Relaxed surfaces of V3Si2O8 (Cmce)

Miller indices refer to the conventional cell with roughly a = 6.1 Å, b = 11.2 Å, c = 8.1 Å. A slab's termination, or an adsorbate's site, needn't be the most stable one. Unless it was free, the lattice is the bulk crystal's, which may come from another functional.

A (130) slab (64 O, 16 Si and 24 V atoms, net moment 2 μB), relaxed in r2SCAN with the first 44 atoms held:
104
Lattice="8.0213 0 0 0 10.3399 0 0 0 28.4966" pbc="T T F"
O 0.004 1.464 11.596
O 2.044 9.833 11.813
V 0 9.771 11.892
O 5.977 9.724 11.982
O 0.015 7.72 12.162
Si 0.917 2.635 12.256
V 2.024 7.767 12.306
O 4.014 7.907 12.297
O 6.203 5.792 12.641
O 2.193 5.777 12.664
O 8.007 3.703 13.049
V 5.997 3.853 13.033
Si 4.928 8.993 13.088
O 4.007 3.904 13.163
O 1.966 1.933 13.38
O 6.055 1.824 13.549
V 4.011 1.871 13.46
O 3.996 10.159 13.729
Si 3.093 5.075 13.823
O 8.017 0.007 13.864
V 1.987 10.207 13.873
O 1.818 8.217 14.232
O 5.829 8.232 14.208
O 4.025 6.143 14.617
V 6.035 6.293 14.6
Si 7.104 1.093 14.655
O 0.004 6.344 14.731
O 2.044 4.373 14.948
V 0 4.311 15.027
O 5.977 4.264 15.116
O 0.015 2.259 15.297
V 2.024 2.307 15.44
O 4.014 2.447 15.432
Si 0.917 7.515 15.39
O 2.193 0.317 15.799
O 6.203 0.332 15.776
Si 4.928 3.533 16.222
O 8.007 8.583 16.184
V 5.997 8.733 16.167
O 4.007 8.783 16.298
O 1.966 6.812 16.515
V 4.011 6.751 16.594
O 6.055 6.704 16.684
O 3.996 4.699 16.864
O 0.07 0.907 7.299
O 6.603 3.252 7.623
O 1.922 8.428 7.745
V 1.196 10.079 8.133
O 0.502 6.226 8.243
Si 7.314 1.971 8.259
V 7.508 4.655 8.647
Si 1.082 7.583 8.851
O 0.524 2.926 8.971
O 3.897 3.222 8.973
O 5.797 5.191 9.084
O 6.452 1.077 9.348
O 0.118 8.879 9.364
O 2.253 0.643 9.467
V 2.323 2.562 9.51
Si 4.831 4.206 9.884
O 4.16 9.305 10.024
V 6.252 9.404 9.969
O 2.041 7.261 10.194
V 4.098 7.291 10.448
O 3.75 5.29 10.504
O 6.052 7.433 10.511
Si 3.177 0.042 10.704
O 7.97 5.501 10.673
V 1.842 5.326 10.856
O 5.698 3.367 11.025
O 1.865 3.38 11.19
V 6.048 1.417 11.337
O 3.975 1.281 11.377
Si 7.057 6.595 11.492
Si 3.044 9.91 16.967
V 1.984 4.719 17.116
O 7.956 4.888 17.141
O 5.879 2.767 17.271
O 1.676 2.699 17.417
V 5.832 0.818 17.636
O 3.925 0.675 17.787
Si 7.147 6.13 17.8
O 7.787 0.757 17.93
O 2.051 9.096 17.969
V 0.129 9.182 18.05
O 6.051 9.224 18.274
O 0.079 7.226 18.51
Si 0.813 1.877 18.568
V 2.151 7.158 18.605
V 6.314 3.586 18.947
O 6.231 5.518 19.034
O 2.406 5.089 19.066
O 4.083 7.675 19.156
O 1.767 0.935 19.432
O 7.866 2.85 19.45
O 4.505 3.259 19.479
Si 5.1 8.947 19.626
V 3.477 1.523 19.813
O 4.576 0.004 20.203
Si 3.265 4.206 20.176
V 5.165 6.45 20.342
O 5.918 8.089 20.74
O 2.548 2.932 20.812
O 4.008 5.284 21.143

A (111) slab (48 O, 12 Si and 18 V atoms, net moment 0.2 μB), relaxed in r2SCAN with the first 30 atoms held:
78
Lattice="6.2958 0 0 2.6715 9.5311 0 0 0 27.5574" pbc="T T F"
O 2.482 4.228 11.474
V 4.954 1.979 11.612
V 6.29 6.744 11.612
O 3.842 9.302 11.687
O 3.044 1.568 12.246
V 8.233 8.793 12.168
O 4.379 6.34 12.25
Si 2.356 0.175 12.725
O 6.197 8.485 12.685
O 5.039 3.67 12.762
V 3.022 3.317 13.205
O 5.436 0.903 13.295
O 6.772 5.663 13.291
Si 3.692 6.485 13.716
O 2.506 7.597 13.651
O 1.146 3.153 13.842
Si 6.223 4.231 13.83
O 3.161 5.041 14.239
O 1.825 0.3 14.255
V 6.897 7.371 14.314
Si 4.888 1.01 14.821
O 4.861 7.03 14.809
O 3.703 2.214 14.886
O 5.531 4.401 15.29
O 6.867 9.142 15.274
V 1.687 1.959 15.391
O 6.106 1.448 15.806
V 3.618 3.964 15.945
V 4.954 8.729 15.945
O 7.466 6.522 16.019
O 3.829 2.441 7.417
V 8.453 9.464 7.541
O 5.612 4.417 7.846
O 6.696 9.109 7.86
V 2.1 2.276 8.108
O 6.306 1.771 8.2
Si 5.046 2.995 8.33
O 7.688 6.458 8.481
V 5.9 6.009 8.825
O 3.095 8.445 8.879
O 1.79 3.758 9.013
O 2.391 0.824 9.371
Si 6.238 9.222 9.413
O 3.885 5.968 9.468
Si 2.588 6.955 9.459
O 4.552 3.073 9.896
O 5.768 7.771 9.929
V 0.531 0.62 10.024
O 4.786 0.264 10.442
Si 1.243 3.804 10.537
O 6.359 5.002 10.551
O 6.856 2.398 10.957
V 4.351 4.754 11.03
O 8.227 7.199 10.953
V 5.514 6.046 16.502
O 3.075 8.349 16.524
O 1.658 3.592 16.566
Si 2.359 6.991 17.013
O 2.441 0.91 17.125
O 3.493 5.725 17.053
V 0.468 0.584 17.552
O 5.313 7.672 17.684
O 4.892 0.327 17.765
O 3.963 2.964 17.827
Si 7.232 3.664 18.027
Si 3.689 1.392 18.15
O 5.983 4.813 18.112
O 6.761 2.233 18.535
O 8.066 7.19 18.514
V 3.828 4.716 18.766
O 1.94 4.437 19.111
Si 4.716 7.782 19.236
O 3.542 8.918 19.335
V 6.887 6.013 19.534
V 7.643 8.987 19.481
O 3.685 0.927 19.697
O 4.272 6.261 19.733
O 6.148 7.87 20.095

A (120) slab (96 O, 24 Si and 36 V atoms, net moment 1 μB), relaxed in r2SCAN with the first 74 atoms held:
156
Lattice="8.0213 0 0 0 16.1079 0 0 0 26.6656" pbc="T T F"
O 3.996 2.421 11.235
O 0.015 10.475 11.235
O 1.818 0.418 11.35
O 5.829 0.437 11.33
O 1.966 4.561 11.304
O 8.007 6.362 11.324
V 5.997 6.513 11.337
O 2.193 8.472 11.35
O 6.203 8.491 11.33
O 2.044 12.615 11.304
O 4.025 14.416 11.324
V 6.035 14.567 11.337
V 1.987 2.44 11.385
O 8.017 2.578 11.404
O 6.055 4.422 11.449
V 4.011 4.485 11.37
V 2.024 10.493 11.385
O 4.014 10.632 11.404
V 0 12.539 11.37
O 5.977 12.476 11.449
O 4.007 6.537 11.475
O 0.004 14.591 11.475
Si 3.093 7.557 12.35
Si 0.917 15.611 12.35
Si 7.104 3.49 12.391
Si 4.928 11.544 12.391
O 0.015 4.509 13.248
O 3.996 12.563 13.248
O 8.007 0.397 13.336
V 5.997 0.547 13.349
O 6.203 2.525 13.342
O 2.044 6.65 13.316
O 4.025 8.451 13.336
V 6.035 8.601 13.349
O 5.829 10.579 13.342
O 1.966 14.704 13.316
O 2.193 2.506 13.362
V 2.024 4.528 13.397
O 4.014 4.666 13.416
V 0 6.574 13.382
O 1.818 10.56 13.362
V 1.987 12.582 13.397
O 8.017 12.72 13.416
V 4.011 14.628 13.382
O 4.007 0.571 13.487
O 5.977 6.511 13.461
O 0.004 8.625 13.487
O 6.055 14.565 13.461
Si 3.093 1.592 14.362
Si 4.928 5.579 14.403
Si 0.917 9.646 14.362
Si 7.104 13.633 14.403
O 2.044 0.684 15.328
O 4.025 2.485 15.348
O 3.996 6.598 15.26
O 1.966 8.738 15.328
O 8.007 10.539 15.348
O 0.015 14.651 15.26
V 0 0.608 15.394
V 6.035 2.636 15.361
O 1.818 4.594 15.374
O 5.829 4.613 15.354
V 1.987 6.616 15.41
O 8.017 6.755 15.429
V 4.011 8.662 15.394
V 5.997 10.69 15.361
O 2.193 12.648 15.374
O 6.203 12.667 15.354
V 2.024 14.67 15.41
O 4.014 14.809 15.429
O 5.977 0.545 15.473
O 0.004 2.66 15.499
O 6.055 8.599 15.473
O 4.007 10.714 15.499
O 4.134 6.51 7.196
O 7.899 14.564 7.197
O 3.813 2.43 7.306
O 1.45 7.86 7.276
O 0.197 10.484 7.306
O 2.561 15.914 7.276
O 5.838 0.091 7.352
O 2.059 4.379 7.398
O 6.194 8.144 7.352
O 1.952 12.433 7.398
V 4.132 0.656 7.501
V 2.377 6.206 7.487
V 7.9 8.71 7.501
V 1.634 14.26 7.487
Si 5.031 7.399 8.223
Si 7.001 15.454 8.223
Si 2.966 3.401 8.294
Si 1.045 11.455 8.294
O 8.014 0.441 8.921
O 4.018 8.495 8.92
V 2.058 0.295 9.297
O 1.972 2.435 9.266
O 3.966 4.252 9.276
O 5.771 6.397 9.298
V 1.953 8.349 9.298
O 2.039 10.489 9.266
O 0.046 12.306 9.277
O 6.261 14.452 9.298
O 4.071 0.515 9.405
V 7.939 2.39 9.435
V 5.943 4.408 9.413
O 1.804 6.346 9.364
O 7.961 8.569 9.405
V 4.093 10.444 9.435
V 6.089 12.462 9.412
O 2.206 14.4 9.364
O 5.971 2.379 9.491
O 7.961 4.452 9.455
O 6.061 10.433 9.491
O 4.071 12.506 9.455
Si 0.895 5.445 10.343
Si 3.116 13.499 10.343
Si 4.968 1.441 10.4
Si 7.065 9.495 10.4
Si 0.942 3.663 16.366
Si 3.04 11.701 16.378
Si 4.863 15.797 16.409
Si 7.163 7.696 16.457
O 0.058 4.662 17.234
O 1.917 10.809 17.162
O 3.918 0.659 17.315
V 3.879 2.709 17.297
O 1.946 2.798 17.329
O 4.215 8.502 17.342
V 7.958 10.702 17.286
V 5.758 12.844 17.294
O 5.899 2.636 17.368
O 0.088 8.703 17.362
O 3.935 12.614 17.375
O 1.585 14.767 17.388
V 1.834 0.767 17.494
V 6.279 4.651 17.495
O 6.362 6.727 17.517
O 2.292 6.808 17.483
O 5.826 10.72 17.55
O 5.77 14.892 17.462
O 4.157 4.738 17.616
V 2.296 8.957 17.706
O 7.754 12.645 17.735
Si 3.611 6.157 18.099
O 7.935 1.258 18.259
Si 4.866 9.613 18.428
Si 0.836 13.712 18.421
Si 6.716 2.327 18.799
V 6.778 15.834 18.86
O 3.38 9.926 19.01
O 6.684 3.86 19.298
V 6.045 7.106 19.448
O 4.175 6.595 19.497
O 5.91 8.969 19.464
O 7.976 14.6 19.476
O 5.96 1.195 19.686

A (010) slab (64 O, 16 Si and 24 V atoms), relaxed in r2SCAN:
104
Lattice="8.0213 0 0 0 11.5997 0 0 0 25.9369" pbc="T T F"
O 2.14 1.004 7.378
O 1.941 9.785 7.41
O 6.615 0.796 7.677
O 2.995 7.311 7.746
O 5.447 9.025 7.799
V 3.567 9.09 7.939
V 0.488 0.923 8.137
O 0.072 2.798 8.39
O 4.049 5.143 8.535
O 0.14 8.146 8.542
O 4.059 11.065 8.522
Si 3.207 0.859 8.592
O 4.253 2.072 8.609
O 7.488 5.222 8.646
Si 2.628 5.97 8.561
Si 0.988 9.513 8.665
V 6.073 2.193 8.828
Si 0.788 4.273 8.753
O 7.983 10.75 8.827
V 5.967 10.878 8.8
V 6.446 8.053 9.009
V 5.694 5.109 9.231
O 2.146 0.826 9.925
O 1.986 9.444 10.003
O 2.22 6.486 10.122
O 6.191 0.747 10.233
O 1.629 3.784 10.155
O 5.87 3.552 10.314
O 6.113 6.664 10.343
O 5.885 9.467 10.279
V 1.928 2.192 11.413
V 2.021 7.958 11.413
V 2.051 10.913 11.422
V 2.026 5.079 11.517
Si 7.081 0.71 11.581
O 7.989 2.065 11.612
O 3.951 2.249 11.635
Si 4.919 3.544 11.632
O 4.046 4.923 11.603
Si 7.102 6.565 11.636
O 0.01 7.896 11.598
O 4.015 8.105 11.625
Si 4.958 9.432 11.608
O 4.042 10.779 11.6
O 0.036 11.007 11.63
O 8.003 5.227 11.651
O 6.051 0.713 12.932
O 5.97 3.564 12.937
O 6.061 6.534 12.947
O 1.971 0.713 13.005
V 4.011 0.684 12.968
V 0 3.622 12.968
O 2.051 3.564 13
O 1.96 6.534 12.99
V 4.011 6.519 12.968
V 0 9.448 12.968
O 2.058 9.43 12.975
O 5.963 9.43 12.962
O 0.033 2.065 14.325
O 4.07 2.249 14.302
Si 3.102 3.544 14.304
O 3.976 4.923 14.334
O 0.019 5.227 14.286
Si 0.919 6.565 14.301
O 8.011 7.896 14.339
O 4.007 8.105 14.312
Si 3.064 9.432 14.329
O 3.979 10.779 14.337
O 7.986 11.007 14.307
Si 0.941 0.71 14.356
V 5.995 5.079 14.42
V 6.093 2.192 14.524
V 6 7.958 14.524
V 5.971 10.913 14.515
O 2.151 3.552 15.623
O 1.908 6.664 15.594
O 1.83 0.747 15.704
O 2.136 9.467 15.658
O 6.392 3.784 15.782
O 5.802 6.486 15.815
O 6.035 9.444 15.933
O 5.876 0.826 16.012
V 2.327 5.109 16.705
V 1.575 8.053 16.928
V 1.948 2.193 17.109
O 0.039 10.75 17.11
V 2.054 10.878 17.137
Si 7.234 4.273 17.184
Si 4.814 0.859 17.344
O 3.769 2.072 17.328
O 0.533 5.222 17.291
Si 7.034 9.513 17.271
O 3.972 5.143 17.402
Si 5.393 5.97 17.376
O 7.882 8.146 17.395
O 3.962 11.065 17.415
O 7.949 2.798 17.547
V 7.533 0.923 17.8
V 4.454 9.09 17.998
O 2.574 9.025 18.138
O 5.027 7.311 18.191
O 1.407 0.796 18.26
O 6.08 9.785 18.526
O 5.881 1.004 18.559
